Relaxed structures from a DFT study of these cases:
- an O vacancy with added 2 H near the interface of amorphous Al2O3 on amorphous InGaZn4O7
- an O vacancy near the interface of amorphous Al2O3 on amorphous InGaZn4O7

They can include metastable forms and reference structures, such as a clean host or a free molecule. Learned potentials proposed many of the starting structures, and made any amorphous part.

A periodic cell (Al52Ga11H2In11O154Zn44, charge +2), relaxed in r2SCAN:
274
Lattice="11 0 0 0 11 0 0 0 25.5228" pbc="T T T"
Al 3.621 1.354 0.028
Zn 3.516 4.357 0.065
Zn 0.565 1.345 0.221
O 5.477 3.868 0.202
O 8.578 7.758 0.192
Al 10.687 4.569 0.352
Zn 2.238 6.982 0.419
Zn 5.101 8.637 0.409
Ga 6.651 0.5 0.531
Zn 10.523 7.893 0.485
O 7.021 9.731 0.587
In 7.582 5.827 0.709
O 3.214 8.847 0.807
Zn 8.618 2.319 1.44
O 2.987 5.586 1.445
O 6.018 7.2 1.454
O 3.917 1.89 1.69
O 10.431 1.565 1.841
O 6.864 1.37 2.137
O 7.753 3.986 2.092
O 10.859 4.459 2.146
O 0.884 7.593 2.114
In 7.754 8.458 2.139
In 5.693 3.194 2.292
Zn 4.463 6.507 2.39
Zn 1.355 5.682 2.603
O 8.704 6.601 2.587
Zn 2.379 8.892 2.649
Zn 10.701 10.897 2.782
Ga 3.052 0.961 3.049
O 9.55 9.355 2.975
O 1.671 10.681 3.035
Zn 0.338 2.776 3.189
O 4.876 4.878 3.346
Zn 10.499 7.678 3.553
O 3.802 7.895 3.64
In 8.949 4.817 3.661
O 6.958 9.578 3.679
O 2.162 2.42 3.842
O 4.4 10.979 3.815
Zn 6.318 0.606 3.855
O 5.463 2.499 4.407
O 1.955 5.457 4.468
Zn 5.263 8.952 4.459
Ga 8.664 10.012 4.623
O 10.208 3.37 4.732
In 3.439 3.844 4.678
O 10.301 0.167 4.796
Zn 5.747 5.768 4.849
O 0.957 8.392 4.866
O 9.966 6.317 5.062
Zn 2.629 7.285 5.106
Zn 1.084 10.349 5.107
O 7.57 5.02 5.295
O 7.674 0.433 5.367
O 6.369 7.395 5.597
Zn 4.31 0.556 5.684
In 0.385 4.834 5.775
O 8.945 8.652 5.838
Zn 9.436 1.575 5.901
Ga 8.149 6.872 5.929
O 4.657 4.668 6.112
O 2.45 0.235 6.181
In 6.454 3.253 6.18
O 5.016 9.759 6.224
In 10.79 7.979 6.614
O 1.836 3.58 6.692
O 3.293 7.682 6.87
Zn 6.638 10.774 6.9
Zn 1.523 1.661 6.964
O 5.416 1.455 7.056
O 8.209 2.461 7.144
Zn 5.373 8.138 7.261
Zn 2.89 9.591 7.371
O 0.592 6.173 7.458
O 10.731 1.474 7.59
O 0.869 9.406 7.596
O 8.728 6.88 7.759
Zn 4.687 5.132 7.988
O 6.254 4.035 8.231
Zn 2.342 6.825 8.281
O 6.737 9.582 8.417
Zn 9.727 2.86 8.506
Ga 1.979 3.823 8.546
Zn 4.242 1.17 8.567
O 5.607 6.76 8.587
Zn 0.096 10.832 8.603
Zn 6.982 2.311 8.738
Zn 7.311 5.639 8.791
O 2.6 2.124 8.943
Zn 10.293 5.745 8.964
O 3.855 10.285 8.956
O 3.132 5.102 9.152
In 8.308 8.466 9.175
O 8.825 4.484 9.256
O 0.418 4 9.47
O 9.501 10.124 9.62
O 5.701 1.4 9.928
O 2.436 7.612 9.988
Zn 5.639 10.182 10.046
O 8.575 2.048 10.091
O 10.453 7.13 10.315
O 1.148 10.95 10.27
O 7.551 7.025 10.482
Zn 5.553 7.279 10.451
Ga 8.494 0.325 10.707
In 2.83 9.582 10.702
In 2.16 1.667 10.974
Ga 8.447 3.752 10.957
Ga 1.08 7.228 11.138
Zn 3.463 5.178 11.154
O 4.739 8.814 11.314
Zn 10.726 9.899 11.283
O 7.142 10.294 11.275
Ga 5.457 2.456 11.388
O 6.681 3.855 11.43
Zn 0.429 4.342 11.44
O 3.78 3.251 11.657
O 3.5 0.319 11.823
O 9.611 4.893 11.823
Zn 9.018 6.896 11.815
O 4.935 6.114 11.989
O 1.179 8.834 12.039
O 9.642 0.303 12.149
O 1.685 5.72 12.147
O 0.694 2.551 12.153
O 9.335 8.643 12.648
Zn 6.479 5.299 12.777
Ga 10.159 1.794 12.998
Zn 4.646 7.792 13.025
Zn 7.68 9.578 12.984
O 5.726 1.565 13.096
O 8.617 2.829 13.203
Al 4.166 0.574 13.41
O 8.036 6.087 13.681
Zn 10.969 8.779 13.651
Zn 4.129 3.495 13.755
Zn 9.457 4.746 13.794
O 2.932 7.482 13.992
Ga 7.064 2.438 14.143
Al 1.757 6.08 14.054
O 6.323 8.264 14.129
O 3.265 1.817 14.193
Zn 1.506 2.561 14.222
H 3.005 4.675 14.151
O 0.185 6.944 14.211
O 0.181 4.159 14.338
O 4.191 10.007 14.344
O 6.052 4.057 14.351
O 0.019 1.333 14.498
O 7.174 10.608 14.611
O 1.22 9.768 14.819
Al 2.784 8.969 14.924
Al 7.578 7.247 14.957
Al 5.755 9.733 15.249
Al 0.315 0.072 15.618
O 7.777 1.895 15.806
Al 10.804 6.885 15.919
O 9.044 7.844 15.855
Al 8.081 0.182 15.971
O 1.525 5.721 15.969
O 9.668 10.444 15.965
O 1.884 3.18 16.149
Al 0.311 4.24 16.115
Al 5.883 4.762 16.088
O 4.266 5.755 16.141
O 6.816 6.349 16.265
O 4.645 3.357 16.373
Al 3.128 4.394 16.394
O 9.93 5.46 16.458
O 5.285 0.186 16.562
O 3.1 8.466 16.606
O 6.249 8.882 16.732
O 7.368 4.093 17.012
Al 9.686 9.028 16.999
O 0.869 0.557 17.122
O 0.266 8.217 17.052
Al 4.733 1.772 17.154
O 10.764 3.13 17.337
Al 3.681 6.895 17.362
Al 7.708 2.426 17.55
Al 8.51 5.333 17.529
Al 1.427 2.121 17.59
O 7.676 0.027 17.721
Al 6.487 7.498 17.868
Al 1.785 8.664 17.906
O 3.201 1.572 17.965
Al 6.027 10.264 17.997
O 2.85 4.661 18.179
H 2.122 5.311 18.249
O 6.089 2.27 18.296
O 5.039 6.631 18.485
O 7.816 6.598 18.585
O 2.409 7.156 18.572
O 8.968 1.925 18.74
O 9.445 9.452 18.684
O 2.199 10.046 18.852
Al 10.327 3.156 19.077
O 9.165 4.557 19.051
O 6.066 8.85 19.131
Al 8.99 0.186 19.21
Al 3.269 0.387 19.262
O 1.244 2.786 19.266
O 5.04 0.116 19.352
Al 5.76 3.084 19.8
Al 2.492 3.99 19.919
O 6.449 4.689 20.035
O 1.078 5.334 20.055
Al 5.189 5.928 20.123
O 0.729 8.427 20.052
Al 9.986 8.486 20.054
O 4.012 3.019 20.247
Al 8.218 5.604 20.158
O 10.656 0.297 20.269
Al 2.019 6.957 20.335
Al 1.158 10.17 20.441
O 9.408 6.942 20.481
O 7.805 10.925 20.534
Al 5.066 8.635 20.592
O 3.57 5.532 20.664
O 2.455 0.386 20.829
Al 6.121 0.312 20.855
O 10.393 3.111 20.955
O 3.329 8.296 20.954
O 6.032 2.044 21.2
O 5.867 7.144 21.211
Al 0.41 4.477 21.426
O 9.477 9.173 21.606
Al 10.735 1.505 21.653
O 5.347 9.959 21.684
O 2.075 3.846 21.923
Al 4.441 2.548 21.953
O 8.341 5.544 22.021
O 1.819 6.665 22.139
Al 9.031 7.304 22.197
Al 8.441 10.518 22.222
O 0.94 10.046 22.368
O 9.257 1.156 22.549
Al 3.273 5.335 22.53
Al 2.356 0.301 22.604
O 4.01 1.089 22.799
Al 2.977 8.062 22.757
O 1.089 1.642 22.884
O 4.71 4.062 22.852
O 6.871 0.297 23.03
O 10.725 4.862 23.003
O 7.641 7.916 23.039
Al 5.983 7.205 23.121
O 4.213 6.81 23.165
O 10.44 7.509 23.281
O 7.523 3.374 23.436
Al 8.896 4.605 23.38
Al 10.635 9.308 23.425
Al 5.1 10.531 23.417
O 3.263 9.818 23.488
Al 7.913 1.658 23.583
Al 1.627 3.261 23.73
Al 0.813 6.369 23.684
O 8.991 9.945 23.888
Al 6.025 4.213 24.065
O 2.251 5.055 24.055
O 5.756 8.849 24.118
O 6.546 5.867 24.245
O 1.954 7.843 24.25
Al 7.724 8.893 24.568
O 3.025 2.724 24.696
Al 2.135 9.557 25.03
O 5.054 0.4 25.108
O 0.398 3.157 25.088
O 0.314 9.52 25.126
O 9.063 4.726 25.161
O 8.032 1.472 25.307
O 0.349 6.141 25.448
O 2.174 0.326 25.463

A periodic cell (Al52Ga11H2In11O154Zn44, charge +4), relaxed in r2SCAN:
274
Lattice="11 0 0 0 11 0 0 0 25.5228" pbc="T T T"
Al 3.625 1.376 0.032
Zn 3.552 4.397 0.077
Zn 0.554 1.349 0.227
O 5.516 3.935 0.199
O 8.56 7.771 0.184
Al 10.678 4.592 0.374
Zn 2.237 6.989 0.402
Zn 5.093 8.665 0.378
Ga 6.638 0.507 0.523
Zn 10.509 7.919 0.466
O 6.986 9.733 0.587
In 7.557 5.833 0.684
O 3.211 8.861 0.792
Zn 8.613 2.321 1.42
O 6.012 7.214 1.432
O 2.984 5.61 1.454
O 3.931 1.907 1.696
O 10.416 1.568 1.847
O 6.867 1.369 2.134
O 7.76 3.992 2.077
O 0.881 7.606 2.102
In 7.736 8.463 2.136
O 10.847 4.478 2.172
In 5.71 3.202 2.277
Zn 4.47 6.522 2.373
Zn 1.359 5.698 2.6
O 8.711 6.617 2.601
Zn 2.376 8.892 2.625
Zn 10.657 10.898 2.78
Ga 3.049 0.962 3.027
O 9.529 9.347 3.011
O 1.656 10.688 3.01
Zn 0.34 2.776 3.18
O 4.886 4.886 3.328
Zn 10.476 7.651 3.503
In 8.956 4.808 3.636
O 3.794 7.897 3.63
O 6.952 9.565 3.704
Zn 6.319 0.601 3.843
O 4.391 10.976 3.807
O 2.155 2.4 3.869
O 5.456 2.501 4.399
Zn 5.239 8.964 4.436
O 1.958 5.437 4.467
In 3.465 3.839 4.639
O 10.207 3.355 4.738
Ga 8.656 9.978 4.667
O 10.295 0.146 4.818
Zn 5.755 5.765 4.827
O 0.968 8.382 4.838
Zn 1.103 10.336 5.01
O 9.969 6.327 5.076
Zn 2.637 7.261 5.084
O 7.574 4.997 5.273
O 7.664 0.422 5.376
O 6.38 7.378 5.603
Zn 4.271 0.552 5.662
In 0.387 4.814 5.761
Zn 9.402 1.573 5.884
Ga 8.155 6.819 5.919
O 8.922 8.648 5.951
O 4.66 4.665 6.104
O 2.409 0.196 6.181
In 6.44 3.252 6.175
O 4.953 9.733 6.223
In 10.826 7.944 6.562
O 1.826 3.554 6.705
Zn 1.437 1.664 6.803
O 3.288 7.617 6.866
Zn 6.582 10.769 6.865
O 5.381 1.448 7.034
O 8.2 2.475 7.149
Zn 5.324 8.077 7.211
Zn 2.903 9.555 7.336
O 0.583 6.125 7.47
O 10.712 1.442 7.585
O 0.916 9.241 7.699
O 8.691 6.738 7.76
Zn 4.678 5.138 7.973
O 6.23 4.011 8.253
Zn 2.317 6.797 8.284
O 6.684 9.631 8.416
Zn 4.204 1.144 8.521
Zn 9.699 2.829 8.523
Ga 1.984 3.782 8.546
Zn 0.063 10.754 8.475
O 5.606 6.757 8.595
Zn 6.979 2.292 8.738
Zn 7.302 5.552 8.854
Zn 10.264 5.69 8.928
O 3.857 10.262 8.95
O 2.624 2.117 9.012
In 8.22 8.411 8.966
O 3.145 5.041 9.187
O 8.832 4.432 9.4
O 0.422 3.921 9.487
O 9.456 10.006 9.525
O 5.637 1.411 9.915
O 2.566 7.503 10.028
Zn 5.653 10.219 10.038
O 8.571 1.974 10.073
O 1.11 10.812 10.164
O 10.552 7.009 10.345
O 7.549 7.059 10.442
Zn 5.541 7.308 10.436
In 2.826 9.534 10.64
Ga 8.543 0.239 10.656
In 1.966 1.552 10.879
Ga 8.474 3.615 11.092
Ga 1.179 7.139 11.139
Zn 10.71 9.645 11.083
Zn 3.522 5.174 11.159
Ga 5.428 2.486 11.333
O 4.748 8.859 11.34
O 7.096 10.433 11.339
O 6.675 3.841 11.429
Zn 0.399 4.355 11.39
Zn 9.028 6.888 11.692
O 3.334 0.317 11.848
O 3.818 3.298 11.897
O 9.822 0.168 11.997
O 9.608 4.851 11.953
O 4.987 6.121 12.026
O 1.219 8.755 12.02
O 0.715 2.563 12.188
O 1.713 5.658 12.218
O 9.318 8.62 12.566
Zn 6.581 5.309 12.747
Ga 10.178 1.645 12.905
Zn 7.662 9.54 12.931
O 8.583 2.563 12.968
Zn 4.684 7.809 12.999
O 5.616 1.534 13.117
Al 4.167 0.404 13.333
Zn 10.937 8.855 13.558
Zn 4.478 3.219 13.748
O 8.029 6.151 13.747
Zn 9.722 5.233 13.866
Ga 7.175 2.211 14.087
Zn 1.404 2.693 14.136
Al 1.554 6.1 14.061
O 2.978 7.301 14.061
O 6.352 8.349 14.091
O 0.027 7.007 14.199
O 3.238 1.655 14.316
O 6.214 3.935 14.299
O 0.497 4.463 14.352
O 4.187 9.933 14.362
O 0.033 1.366 14.463
O 7.194 10.725 14.57
O 1.251 9.724 14.754
Al 7.536 7.315 15.006
Al 2.787 8.847 14.961
H 3.885 6.059 15.14
Al 5.808 9.764 15.246
H 3.171 1.451 15.263
Al 0.35 0.051 15.547
O 7.89 1.914 15.808
O 4.122 5.455 15.882
O 9.017 7.874 15.923
Al 8.108 0.195 15.992
O 2.034 3.26 16.036
Al 6.157 4.619 15.989
O 1.505 6.044 16.046
Al 10.83 7.042 15.977
O 9.705 10.48 15.965
O 6.573 6.349 16.125
Al 0.533 4.476 16.205
O 5.012 3.153 16.402
O 10.022 5.548 16.45
O 5.352 0.134 16.552
O 3.096 8.309 16.607
Al 3.484 3.915 16.692
O 6.437 8.874 16.668
O 1.079 0.633 16.932
O 7.617 4.152 16.919
O 0.271 8.381 17.07
Al 9.648 9.092 17.05
O 10.924 3.273 17.308
Al 5.028 1.627 17.46
Al 1.453 2.186 17.528
Al 7.907 2.508 17.541
Al 3.29 6.474 17.456
Al 8.682 5.375 17.59
O 7.704 0.045 17.732
Al 6.334 7.408 17.753
O 3.308 1.712 17.867
Al 1.857 8.713 17.895
Al 6.094 10.193 17.978
O 3.034 4.739 18.105
O 4.926 6.483 18.335
O 6.357 2.391 18.417
O 7.752 6.592 18.469
O 9.177 1.944 18.655
O 2.297 7.221 18.666
O 9.447 9.526 18.718
O 2.207 10.133 18.825
O 5.823 8.802 19.03
Al 10.468 3.225 19.099
O 9.229 4.595 19.096
Al 9.047 0.248 19.247
O 5.08 0.309 19.185
Al 3.241 0.511 19.239
O 1.362 2.812 19.205
Al 2.552 4.151 19.767
Al 5.837 3.185 19.888
O 6.482 4.797 20.069
O 1.068 5.305 20.079
Al 5.153 5.986 20.062
O 0.698 8.48 20.132
Al 9.972 8.578 20.094
O 4.051 3.104 20.175
Al 8.195 5.654 20.164
O 10.685 0.322 20.279
Al 1.934 6.992 20.378
O 9.269 7.069 20.429
Al 1.188 10.195 20.47
O 7.802 10.988 20.514
Al 4.958 8.678 20.587
O 3.554 5.586 20.652
O 2.47 0.445 20.826
Al 6.131 0.414 20.852
O 10.495 3.089 20.941
O 3.244 8.361 20.987
O 5.812 7.212 21.163
O 5.99 2.116 21.256
Al 0.515 4.423 21.48
O 9.484 9.243 21.646
O 5.272 10.068 21.582
Al 10.751 1.497 21.697
Al 4.32 2.636 21.937
O 2.176 3.823 21.989
O 8.413 5.567 22.013
O 1.798 6.655 22.159
Al 9.016 7.333 22.194
Al 8.415 10.553 22.24
O 0.93 10.116 22.381
O 9.237 1.189 22.543
Al 3.279 5.366 22.547
Al 2.35 0.35 22.623
O 3.981 1.151 22.8
O 4.716 4.124 22.839
Al 2.949 8.095 22.777
O 1.082 1.677 22.932
O 6.845 0.329 22.98
O 10.768 4.829 23.024
O 7.619 7.959 23.004
Al 5.962 7.249 23.094
O 4.198 6.858 23.156
O 10.431 7.53 23.264
O 7.533 3.415 23.415
Al 8.928 4.617 23.381
Al 10.61 9.346 23.42
Al 5.072 10.584 23.384
O 3.252 9.858 23.486
Al 7.883 1.695 23.568
Al 0.8 6.384 23.697
Al 1.642 3.298 23.791
O 8.96 9.981 23.907
Al 6.034 4.255 24.039
O 2.264 5.103 24.092
O 5.74 8.901 24.072
O 6.545 5.913 24.206
O 1.925 7.88 24.25
Al 7.704 8.908 24.561
O 3.053 2.766 24.724
Al 2.12 9.589 25.034
O 5.051 0.431 25.087
O 0.417 3.18 25.144
O 0.294 9.558 25.123
O 9.063 4.743 25.161
O 8 1.492 25.288
O 2.176 0.352 25.477
O 0.33 6.165 25.454

A periodic cell (Al52Ga11H2In11O154Zn44, charge +4), relaxed in r2SCAN:
274
Lattice="11 0 0 0 11 0 0 0 25.5228" pbc="T T T"
Al 3.628 1.362 0.034
Zn 3.551 4.378 0.069
Zn 0.562 1.337 0.223
O 5.514 3.913 0.198
O 8.572 7.765 0.188
Al 10.688 4.579 0.362
Zn 2.257 6.964 0.379
Zn 10.524 7.908 0.448
Zn 5.103 8.653 0.379
Ga 6.649 0.503 0.519
O 7.004 9.731 0.586
In 7.571 5.833 0.681
O 3.218 8.842 0.787
Zn 8.619 2.326 1.412
O 6.024 7.208 1.439
O 2.991 5.595 1.454
O 3.93 1.903 1.698
O 10.422 1.568 1.847
O 6.869 1.372 2.13
O 7.763 3.995 2.077
O 0.879 7.601 2.096
In 7.744 8.464 2.138
O 10.85 4.47 2.163
In 5.712 3.199 2.273
Zn 4.473 6.518 2.369
Zn 1.358 5.696 2.589
O 8.724 6.622 2.613
Zn 2.368 8.888 2.61
Zn 10.656 10.904 2.787
Ga 3.046 0.961 3.028
O 9.528 9.355 3.022
O 1.655 10.685 3.013
Zn 0.34 2.778 3.181
O 4.893 4.883 3.328
Zn 10.474 7.651 3.494
In 8.959 4.808 3.64
O 3.794 7.898 3.621
O 6.95 9.57 3.703
Zn 6.322 0.602 3.837
O 4.392 10.98 3.813
O 2.155 2.401 3.873
O 5.449 2.497 4.412
Zn 5.224 8.988 4.422
O 1.952 5.436 4.466
In 3.468 3.843 4.631
O 10.212 3.362 4.745
Ga 8.652 9.985 4.672
O 10.292 0.156 4.83
Zn 5.757 5.767 4.827
O 0.967 8.388 4.828
Zn 1.103 10.343 5.014
O 9.968 6.334 5.088
Zn 2.631 7.263 5.067
O 7.574 4.997 5.277
O 7.655 0.429 5.38
O 6.384 7.384 5.593
Zn 4.278 0.584 5.665
In 0.389 4.821 5.773
Zn 9.39 1.573 5.899
Ga 8.157 6.827 5.916
O 8.918 8.661 5.962
O 4.649 4.675 6.105
O 2.412 0.227 6.17
In 6.438 3.258 6.181
O 4.949 9.746 6.223
In 10.829 7.959 6.554
O 1.816 3.563 6.742
Zn 1.415 1.674 6.8
O 3.279 7.629 6.851
Zn 6.572 10.79 6.875
O 5.368 1.467 7.067
O 8.182 2.466 7.166
Zn 5.309 8.075 7.18
Zn 2.909 9.578 7.313
O 0.578 6.146 7.476
O 10.706 1.452 7.616
O 0.917 9.279 7.667
O 8.678 6.755 7.761
Zn 4.657 5.129 7.98
O 6.224 4.029 8.245
Zn 2.33 6.777 8.258
O 6.684 9.685 8.443
Zn 9.67 2.848 8.522
Zn 0.044 10.751 8.49
Zn 4.187 1.186 8.556
Ga 1.97 3.782 8.586
O 5.589 6.766 8.57
Zn 6.937 2.315 8.773
Zn 7.29 5.575 8.837
Zn 10.243 5.722 8.932
O 3.845 10.294 8.934
In 8.208 8.435 8.956
O 2.579 2.108 9.068
O 3.153 5.024 9.235
O 8.813 4.459 9.39
O 0.399 3.974 9.494
O 9.442 10.025 9.532
O 5.59 1.472 9.981
O 2.531 7.506 9.997
O 8.55 2.007 10.08
Zn 5.656 10.278 10.054
O 1.076 10.73 10.212
O 10.504 7.081 10.341
O 7.532 7.093 10.435
Zn 5.524 7.309 10.402
Ga 8.54 0.27 10.648
In 2.834 9.521 10.6
In 1.919 1.485 10.909
Ga 8.45 3.657 11.086
Ga 1.147 7.105 11.089
Zn 10.664 9.608 11.129
Zn 3.532 5.147 11.232
O 4.755 8.885 11.291
Ga 5.404 2.525 11.436
O 6.655 3.886 11.431
Zn 0.393 4.336 11.403
O 7.095 10.486 11.369
Zn 8.979 6.906 11.721
O 3.356 0.309 11.839
O 9.61 4.875 11.932
O 9.816 0.208 11.996
O 4.968 6.197 12.04
O 3.841 3.352 12.081
O 1.297 8.674 12.082
O 0.704 2.552 12.19
O 1.701 5.66 12.229
O 9.355 8.675 12.542
Zn 6.535 5.331 12.769
Ga 10.143 1.683 12.921
O 8.572 2.629 12.986
Zn 4.876 7.913 12.97
Zn 7.737 9.66 12.967
H 2.273 7.995 13.073
O 5.617 1.571 13.202
Al 4.174 0.428 13.338
Zn 10.928 8.857 13.605
O 8.043 6.228 13.678
Zn 9.669 5.193 13.86
O 2.752 7.553 13.863
Zn 4.47 3.199 13.987
Ga 7.182 2.335 14.147
Zn 1.413 2.674 14.14
Al 1.482 6.027 14.076
O 6.402 8.397 14.101
O 10.99 6.99 14.173
O 3.143 1.557 14.324
O 6.27 4.03 14.317
O 0.441 4.421 14.331
O 4.223 9.939 14.351
O 10.974 1.414 14.487
O 7.231 10.733 14.611
O 1.235 9.794 14.742
Al 7.594 7.357 14.991
Al 2.788 8.984 15.015
H 3.061 1.335 15.267
Al 5.841 9.78 15.28
Al 0.335 0.105 15.556
O 7.907 1.946 15.832
O 9.076 7.906 15.887
Al 8.132 0.228 16.027
O 2.027 3.272 16.034
Al 6.037 4.768 15.983
O 4.259 5.393 15.978
O 1.492 6.012 15.966
Al 10.819 7.019 15.96
O 9.722 10.504 16.006
O 6.693 6.418 16.146
O 4.907 2.965 16.161
Al 0.512 4.442 16.191
O 9.99 5.525 16.424
O 5.326 0.075 16.566
Al 3.514 3.927 16.646
O 3.122 8.304 16.569
O 6.495 8.896 16.691
O 1.127 0.648 16.914
O 7.483 4.183 16.947
O 0.304 8.344 17.059
Al 9.696 9.09 17.053
O 10.919 3.249 17.305
Al 4.973 1.604 17.357
Al 3.434 6.403 17.408
Al 1.48 2.195 17.543
Al 7.843 2.547 17.557
Al 8.625 5.375 17.558
O 7.698 0.07 17.752
Al 6.393 7.435 17.778
O 3.305 1.677 17.9
Al 1.892 8.643 17.903
Al 6.11 10.196 18.009
O 3.086 4.672 18.119
O 6.248 2.397 18.346
O 5.003 6.483 18.356
O 7.793 6.612 18.502
O 2.386 7.148 18.619
O 9.124 1.959 18.667
O 9.45 9.512 18.715
O 2.233 10.093 18.797
O 5.874 8.791 19.049
Al 10.449 3.216 19.087
O 9.215 4.581 19.053
Al 9.036 0.245 19.24
O 5.096 0.255 19.227
Al 3.273 0.46 19.237
O 1.343 2.804 19.216
Al 2.557 4.121 19.764
Al 5.803 3.157 19.861
O 6.492 4.756 20.058
O 1.084 5.296 20.062
Al 5.181 5.96 20.069
O 0.729 8.452 20.061
Al 9.995 8.545 20.077
O 4.037 3.075 20.207
Al 8.214 5.636 20.155
O 10.692 0.317 20.257
Al 1.987 6.951 20.343
O 9.33 7.025 20.442
Al 1.197 10.173 20.438
O 7.808 10.964 20.517
Al 4.988 8.653 20.59
O 3.572 5.569 20.652
O 2.48 0.41 20.808
Al 6.135 0.384 20.864
O 10.48 3.095 20.936
O 3.268 8.336 20.967
O 6.01 2.096 21.234
O 5.836 7.184 21.171
Al 0.511 4.429 21.465
O 9.503 9.221 21.629
O 5.295 10.028 21.606
Al 10.757 1.496 21.674
Al 4.357 2.609 21.944
O 2.159 3.825 21.992
O 8.4 5.554 22.009
O 1.807 6.646 22.141
Al 9.028 7.314 22.19
Al 8.432 10.535 22.229
O 0.948 10.075 22.352
O 9.251 1.174 22.533
Al 3.285 5.35 22.541
Al 2.36 0.323 22.599
O 3.996 1.123 22.79
O 4.723 4.103 22.845
Al 2.953 8.079 22.759
O 1.094 1.65 22.91
O 6.857 0.317 22.981
O 10.765 4.832 23.014
O 7.633 7.943 23.006
Al 5.974 7.232 23.095
O 4.206 6.846 23.152
O 10.438 7.517 23.267
O 7.54 3.399 23.418
Al 8.93 4.606 23.373
Al 10.626 9.33 23.403
Al 5.082 10.563 23.389
O 3.259 9.842 23.483
Al 7.9 1.679 23.562
Al 0.808 6.372 23.685
Al 1.648 3.279 23.772
O 8.976 9.966 23.893
Al 6.042 4.239 24.043
O 2.273 5.092 24.091
O 5.755 8.884 24.081
O 6.551 5.899 24.215
O 1.933 7.865 24.24
Al 7.717 8.9 24.558
O 3.053 2.744 24.715
Al 2.13 9.574 25.027
O 5.058 0.418 25.091
O 0.419 3.164 25.125
O 0.306 9.549 25.107
O 9.069 4.733 25.157
O 8.016 1.481 25.286
O 0.342 6.151 25.448
O 2.184 0.334 25.493
